Relaxed surfaces of MgGeSr3Te2 (P4/nmm)

Miller indices refer to the conventional cell with roughly a = 4.6 Å, c = 21.1 Å. A slab's termination, or an adsorbate's site, needn't be the most stable one. Unless it was free, the lattice is the bulk crystal's, which may come from another functional.

A (001) slab (2 Ge, 2 Mg, 6 Sr and 4 Te atoms), relaxed in r2SCAN+rVV10 with the first 6 atoms held:
14
Lattice="4.6501 0 0 0 4.6501 0 0 0 33.2903" pbc="T T F"
Mg 3.488 1.163 13.326
Mg 1.163 3.488 13.326
Ge 3.488 3.488 14.985
Sr 1.163 1.163 15.757
Sr 3.488 3.488 18.715
Te 1.163 1.163 18.952
Te 3.488 3.488 7.661
Sr 1.163 1.163 8.151
Sr 3.488 3.488 10.881
Ge 1.163 1.163 11.675
Te 3.488 3.488 22.122
Sr 1.163 1.163 22.262
Sr 3.488 3.488 25.417
Te 1.163 1.163 25.612

A (001) slab (2 Ge, 2 Mg, 6 Sr and 4 Te atoms), relaxed in r2SCAN+rVV10 with the first 5 atoms held:
14
Lattice="4.6501 0 0 0 4.6501 0 0 0 33.5127" pbc="T T F"
Sr 1.163 1.163 12.563
Sr 3.488 3.488 15.521
Te 1.163 1.163 15.757
Te 3.488 3.488 18.937
Sr 1.163 1.163 19.056
Sr 3.488 3.488 7.622
Ge 1.163 1.163 8.494
Mg 3.488 1.163 10.124
Mg 1.163 3.488 10.124
Ge 3.488 3.488 11.78
Te 1.163 1.163 22.346
Sr 3.488 3.488 22.345
Sr 1.163 1.163 25.612
Te 3.488 3.488 25.734
